Relaxed structures: C2/m Ga2O3(100) on F-43m CdS(100)

2 cells of Ga2O3(100) on 2 of CdS(100), with [010] along [001]; the film is strained by +0.9% and −3.6% in the plane and +1.6% along its normal. The learned potential PET-MAD placed the film on the substrate, for up to three pairs of terminations. DFT then relaxed up to 6 Å on each side of the interface, with the rest of the substrate held and the rest of the film rigid, and the same atoms of each slab alone.

The strained slab of C2/m Ga2O3(100) alone (32 Ga and 48 O atoms), relaxed in r2SCAN+rVV10:
80
Lattice="4.1451 4.1451 0 -4.1451 4.1451 0 0 0 35.84" pbc="T T F"
O 0.037 0.117 6.842
O 2.11 2.189 6.842
O -2.305 2.459 6.82
O -0.232 4.532 6.82
Ga -2.168 4.395 7.101
Ga -0.095 6.467 7.101
Ga -1.138 1.292 7.701
Ga 0.935 3.364 7.701
O -0.11 2.336 8.81
O 1.963 4.409 8.81
O -2.147 4.375 8.995
O -0.074 6.447 8.995
Ga -3.209 3.365 10.063
Ga -1.137 5.437 10.063
Ga -0.042 2.269 10.765
Ga 2.031 4.341 10.765
O -0.208 0.363 10.902
O 1.864 2.436 10.902
O -2.066 2.219 10.973
O 0.007 4.291 10.973
O -0.172 2.406 12.806
O 1.901 4.479 12.806
O -2.072 4.282 12.898
O 0.001 6.354 12.898
Ga -2.229 2.366 12.986
Ga -0.156 4.438 12.986
Ga 0.945 1.279 13.793
Ga 3.018 3.351 13.793
O -0.12 0.272 14.883
O -2.127 2.274 14.924
O 1.952 2.345 14.883
O -0.055 4.347 14.924
Ga -1.118 3.337 16.015
Ga 0.955 5.41 16.015
Ga -0.017 0.178 16.821
Ga 2.055 2.251 16.821
O -2.247 4.481 16.91
O -0.174 6.553 16.91
O 0 2.211 17
O 2.073 4.283 17
O -0.168 0.329 18.84
O 1.905 2.402 18.84
O -2.068 2.205 18.932
O 0.005 4.277 18.932
Ga -0.152 2.361 19.02
Ga 1.92 4.434 19.02
Ga -3.196 3.347 19.827
Ga -1.123 5.42 19.827
O -2.189 4.413 20.918
O -0.116 6.486 20.918
O -0.051 2.27 20.959
O 2.022 4.343 20.959
Ga -1.114 1.26 22.05
Ga 0.959 3.333 22.05
O -2.243 2.404 22.945
Ga -2.086 4.319 22.856
O -0.17 4.477 22.945
Ga -0.013 6.391 22.856
O 0.005 0.134 23.035
O 2.077 2.207 23.035
O 0.042 2.18 24.935
O 2.114 4.253 24.935
O -2.245 4.469 24.866
O -0.172 6.541 24.866
Ga -0.125 0.274 25.084
Ga 1.948 2.346 25.084
Ga -1.102 3.324 25.777
Ga 0.97 5.396 25.777
O -2.166 2.315 26.846
O -0.094 4.388 26.846
O -0.058 0.206 27.038
O 2.015 2.278 27.038
Ga 0.972 1.248 28.151
Ga 3.044 3.321 28.151
Ga -2.144 2.29 28.741
Ga -0.072 4.362 28.741
O -0.204 2.424 29.012
O -2.007 4.225 29.033
O 1.868 4.496 29.012
O 0.066 6.297 29.033

The interface (16 Cd, 32 Ga, 48 O and 16 S atoms), relaxed in r2SCAN+rVV10:
112
Lattice="4.1451 4.1451 0 -4.1451 4.1451 0 0 0 61.44" pbc="T T F"
S 1.972 4.136 6.609
Cd 2.097 2.537 8.368
Cd 2.101 5.748 8.356
S 0.008 2.068 9.771
S 0.016 6.221 9.767
Cd -4.126 4.144 11.244
Cd -0.021 4.146 11.239
S -2.072 4.145 12.697
S 2.072 4.145 12.697
Cd -2.072 2.072 14.163
Cd 2.073 2.073 14.163
S 0 2.072 15.628
S 0 6.218 15.628
Cd 0 0 17.094
Cd 0 4.145 17.094
S -2.072 4.145 18.559
S 2.072 4.145 18.559
Cd -2.072 2.072 20.025
Cd 2.072 2.072 20.025
S 0 2.072 21.49
S 0 6.218 21.49
Cd 0 0 22.956
Cd 0 4.145 22.956
S -2.072 4.145 24.421
S 2.072 4.145 24.421
Cd -2.056 2.069 25.846
Cd 2.094 2.095 25.913
S -0.018 1.954 27.343
S 0.057 6.103 27.347
Cd -3.698 3.922 28.78
Cd -0.386 3.911 28.79
S -2.04 4.958 30.162
O 0.23 0.257 32.632
O -2.081 2.579 32.593
O 0.028 4.677 32.592
O 2.348 2.365 32.671
Ga -1.943 4.538 32.774
Ga 0.135 6.612 32.922
Ga -0.917 1.438 33.513
Ga 1.163 3.52 33.526
O 0.111 2.486 34.611
O 2.186 4.567 34.629
O -1.917 4.516 34.725
O 0.163 6.588 34.796
Ga -2.963 3.521 35.835
Ga -0.92 5.566 35.829
Ga 0.188 2.414 36.563
Ga 2.265 4.483 36.567
O 0.03 0.507 36.689
O 2.095 2.573 36.685
O -1.834 2.37 36.765
O 0.23 4.436 36.763
O 0.057 2.556 38.595
O 2.129 4.628 38.595
O -1.844 4.431 38.687
O 0.229 6.504 38.687
Ga -2.001 2.515 38.775
Ga 0.072 4.588 38.775
Ga 1.173 1.429 39.583
Ga 3.246 3.501 39.583
O 0.108 0.422 40.673
O -1.899 2.424 40.714
O 2.181 2.495 40.673
O 0.174 4.496 40.714
Ga -0.89 3.487 41.805
Ga 1.183 5.559 41.805
Ga 0.211 0.328 42.611
Ga 2.284 2.4 42.611
O -2.018 4.631 42.7
O 0.054 6.703 42.7
O 0.229 2.361 42.79
O 2.301 4.433 42.79
O 0.061 0.479 44.63
O 2.133 2.551 44.63
O -1.839 2.354 44.722
O 0.233 4.427 44.722
Ga 0.076 2.511 44.81
Ga 2.149 4.584 44.81
Ga -2.968 3.497 45.617
Ga -0.895 5.57 45.617
O 0.178 2.42 46.749
O 2.25 4.492 46.749
O -1.96 4.563 46.708
O 0.112 6.635 46.708
Ga -0.885 1.41 47.84
Ga 1.187 3.483 47.84
Ga -1.857 4.469 48.645
Ga 0.215 6.541 48.645
O -2.014 2.554 48.735
O 0.058 4.627 48.735
O 0.233 0.284 48.825
O 2.306 2.356 48.825
O 0.27 2.33 50.725
O 2.343 4.402 50.725
O -2.016 4.619 50.656
O 0.056 6.691 50.656
Ga 0.104 0.423 50.874
Ga 2.176 2.496 50.874
Ga -0.874 3.473 51.567
Ga 1.199 5.546 51.567
O -1.938 2.465 52.636
O 0.135 4.537 52.636
O 0.171 0.355 52.828
O 2.243 2.428 52.828
Ga 1.2 1.398 53.941
Ga 3.273 3.471 53.941
Ga -1.916 2.439 54.531
Ga 0.157 4.512 54.531
O 0.024 2.574 54.802
O -1.778 4.375 54.823
O 2.096 4.646 54.802
O 0.294 6.447 54.823
